Relaxed structures from a DFT study of SiN adsorbed on Al/Sc-terminated Al3Sc(111)

They can include metastable forms and reference structures, such as a clean host or a free molecule. Learned potentials proposed many of the starting structures, and made any amorphous part.

A slab (Al48NSc16Si), relaxed in rev-vdW-DF2 with the first 32 atoms held:
66
Lattice="11.5808 0 0 -5.7904 10.0292 0 0 0 22.5" pbc="T T F"
Sc 0 0 6
Al 2.895 0 6
Sc 5.79 0 6
Al 8.686 0 6
Al -1.448 2.507 6
Al 1.448 2.507 6
Al 4.343 2.507 6
Al 7.238 2.507 6
Sc -2.895 5.015 6
Al 0 5.015 6
Sc 2.895 5.015 6
Al 5.79 5.015 6
Al -4.343 7.522 6
Al -1.448 7.522 6
Al 1.448 7.522 6
Al 4.343 7.522 6
Al 1.448 0.836 8.364
Al 4.343 0.836 8.364
Al 7.238 0.836 8.364
Al 10.133 0.836 8.364
Sc 0 3.343 8.364
Al 2.895 3.343 8.364
Sc 5.79 3.343 8.364
Al 8.686 3.343 8.364
Al -1.448 5.85 8.364
Al 1.448 5.85 8.364
Al 4.343 5.85 8.364
Al 7.238 5.85 8.364
Sc -2.895 8.358 8.364
Al 0 8.358 8.364
Sc 2.895 8.358 8.364
Al 5.79 8.358 8.364
Sc 2.884 1.678 10.73
Sc 8.671 1.661 10.746
Sc 0.002 6.704 10.746
Sc 5.801 6.68 10.706
Al 1.448 9.193 10.696
Al -0.01 1.695 10.785
Al 5.775 1.694 10.769
Al -1.423 4.164 10.768
Al 1.422 4.176 10.785
Al 4.368 4.154 10.775
Al 7.207 4.166 10.764
Al -2.899 6.72 10.764
Al 2.911 6.717 10.754
Al -4.308 9.184 10.775
Al -1.474 9.195 10.769
Al 4.324 9.165 10.754
Sc 2.91 5.024 13.09
Sc 8.681 5.017 13.051
Al 4.461 7.454 13.125
Sc 5.79 10.012 13.09
Al 8.758 0.091 13.159
Al 7.188 2.599 13.174
Al 1.405 7.414 13.158
Al -1.552 7.519 13.174
Sc 0.09 9.977 13.151
Al -1.42 2.532 13.313
Al 1.45 2.506 13.29
Al 4.359 2.512 13.291
Al -0.008 4.978 13.313
Al 5.795 4.976 13.257
Al -4.307 7.537 13.257
Al -2.891 10.012 13.291
N 1.667 9.066 14.148
Si 3.002 8.292 15.11

A slab (Al48NSc16Si), relaxed in rev-vdW-DF2 with the first 32 atoms held:
66
Lattice="11.5808 0 0 -5.7904 10.0292 0 0 0 22.5" pbc="T T F"
Sc 0 0 6
Al 2.895 0 6
Sc 5.79 0 6
Al 8.686 0 6
Al -1.448 2.507 6
Al 1.448 2.507 6
Al 4.343 2.507 6
Al 7.238 2.507 6
Sc -2.895 5.015 6
Al 0 5.015 6
Sc 2.895 5.015 6
Al 5.79 5.015 6
Al -4.343 7.522 6
Al -1.448 7.522 6
Al 1.448 7.522 6
Al 4.343 7.522 6
Al 1.448 0.836 8.364
Al 4.343 0.836 8.364
Al 7.238 0.836 8.364
Al 10.133 0.836 8.364
Sc 0 3.343 8.364
Al 2.895 3.343 8.364
Sc 5.79 3.343 8.364
Al 8.686 3.343 8.364
Al -1.448 5.85 8.364
Al 1.448 5.85 8.364
Al 4.343 5.85 8.364
Al 7.238 5.85 8.364
Sc -2.895 8.358 8.364
Al 0 8.358 8.364
Sc 2.895 8.358 8.364
Al 5.79 8.358 8.364
Sc 2.89 1.666 10.73
Sc 8.68 1.693 10.708
Al 2.89 6.696 10.694
Sc 5.771 6.686 10.75
Al 0.004 1.716 10.78
Al 5.777 1.712 10.785
Al -1.426 4.166 10.756
Al 1.437 4.16 10.762
Al 4.343 4.16 10.758
Al 7.207 4.167 10.76
Al -2.899 6.725 10.775
Sc 0.009 6.686 10.75
Al -4.332 9.181 10.785
Al -1.471 9.18 10.788
Al 1.478 9.198 10.752
Al 4.301 9.196 10.753
Sc 5.807 0.004 13.095
Sc 11.564 0.005 13.087
Al 8.682 0.129 13.12
Sc 8.683 5.017 13.05
Sc 2.892 5.115 13.149
Al -0.054 4.927 13.165
Al 5.835 4.925 13.154
Al 1.328 7.538 13.151
Al 4.447 7.538 13.159
Al -1.422 2.531 13.255
Al 1.433 2.517 13.293
Al 4.357 2.523 13.286
Al 7.211 2.531 13.26
Al -4.314 7.548 13.293
Al -1.485 7.537 13.301
Al -2.905 10.025 13.292
N 2.885 6.936 14.155
Si 2.859 8.487 15.101

A slab (Al48NSc16Si), relaxed in rev-vdW-DF2 with the first 32 atoms held:
66
Lattice="11.5808 0 0 -5.7904 10.0292 0 0 0 22.5" pbc="T T F"
Sc 0 0 6
Al 2.895 0 6
Sc 5.79 0 6
Al 8.686 0 6
Al -1.448 2.507 6
Al 1.448 2.507 6
Al 4.343 2.507 6
Al 7.238 2.507 6
Sc -2.895 5.015 6
Al 0 5.015 6
Sc 2.895 5.015 6
Al 5.79 5.015 6
Al -4.343 7.522 6
Al -1.448 7.522 6
Al 1.448 7.522 6
Al 4.343 7.522 6
Al 1.448 0.836 8.364
Al 4.343 0.836 8.364
Al 7.238 0.836 8.364
Al 10.133 0.836 8.364
Sc 0 3.343 8.364
Al 2.895 3.343 8.364
Sc 5.79 3.343 8.364
Al 8.686 3.343 8.364
Al -1.448 5.85 8.364
Al 1.448 5.85 8.364
Al 4.343 5.85 8.364
Al 7.238 5.85 8.364
Sc -2.895 8.358 8.364
Al 0 8.358 8.364
Sc 2.895 8.358 8.364
Al 5.79 8.358 8.364
Sc 2.9 1.669 10.701
Sc 8.669 1.681 10.688
Al -1.446 4.187 10.731
Sc 5.795 6.684 10.702
Al 1.441 9.188 10.731
Al 0.001 1.677 10.782
Al 5.779 1.689 10.759
Al 1.418 4.158 10.777
Al 4.379 4.158 10.76
Al 7.217 4.18 10.758
Al -2.899 6.719 10.791
Sc 0.001 6.686 10.757
Al 2.899 6.722 10.777
Al -4.328 9.185 10.807
Al -1.479 9.181 10.791
Al 4.339 9.19 10.782
Sc 2.916 5.003 13.043
Sc 5.83 0.006 13.092
Al 7.138 2.566 13.122
Sc 8.7 4.977 13.091
Sc 11.523 0.033 13.221
Al 1.524 2.526 13.207
Al 4.359 2.514 13.24
Al -1.346 2.568 13.158
Al 5.792 4.996 13.241
Al 4.365 7.444 13.207
Al 2.895 9.91 13.159
Al 0.028 4.976 13.293
Al -4.312 7.519 13.275
Al -1.457 7.527 13.292
Al 1.495 7.518 13.293
Al -2.877 10.004 13.276
N 9.948 0.941 14.226
Si 8.602 1.721 15.123

A slab (Al48NSc16Si), relaxed in rev-vdW-DF2 with the first 32 atoms held:
66
Lattice="11.5808 0 0 -5.7904 10.0292 0 0 0 22.5" pbc="T T F"
Sc 0 0 6
Al 2.895 0 6
Sc 5.79 0 6
Al 8.686 0 6
Al -1.448 2.507 6
Al 1.448 2.507 6
Al 4.343 2.507 6
Al 7.238 2.507 6
Sc -2.895 5.015 6
Al 0 5.015 6
Sc 2.895 5.015 6
Al 5.79 5.015 6
Al -4.343 7.522 6
Al -1.448 7.522 6
Al 1.448 7.522 6
Al 4.343 7.522 6
Al 1.448 0.836 8.364
Al 4.343 0.836 8.364
Al 7.238 0.836 8.364
Al 10.133 0.836 8.364
Sc 0 3.343 8.364
Al 2.895 3.343 8.364
Sc 5.79 3.343 8.364
Al 8.686 3.343 8.364
Al -1.448 5.85 8.364
Al 1.448 5.85 8.364
Al 4.343 5.85 8.364
Al 7.238 5.85 8.364
Sc -2.895 8.358 8.364
Al 0 8.358 8.364
Sc 2.895 8.358 8.364
Al 5.79 8.358 8.364
Sc 8.676 1.678 10.739
Al 1.455 4.167 10.716
Sc 0.002 6.706 10.724
Sc 5.778 6.684 10.704
Al -1.474 9.191 10.744
Al -0.007 1.707 10.771
Sc 2.885 1.664 10.768
Al 5.785 1.706 10.775
Al -1.412 4.169 10.777
Al 4.374 4.158 10.765
Al 7.208 4.171 10.759
Al -2.898 6.731 10.796
Al 2.898 6.717 10.754
Al -4.331 9.175 10.761
Al 1.464 9.19 10.767
Al 4.298 9.181 10.768
Sc 2.903 5.008 13.041
Sc 5.777 10.027 13.046
Sc 8.687 5.001 13.069
Al 0.088 5.08 13.076
Sc -0.028 10.009 13.058
Al 5.765 4.982 13.242
Al 7.196 7.542 13.175
Al 1.504 7.559 13.199
Al 1.38 2.518 13.277
Al 4.354 2.52 13.281
Al 7.174 2.494 13.266
Al 10.1 2.474 13.309
Al 4.32 7.521 13.251
Al -2.91 9.953 13.287
Al 2.877 10.004 13.271
Al -1.449 7.524 13.464
N -1.36 5.817 14.301
Si -1.057 4.375 15.252
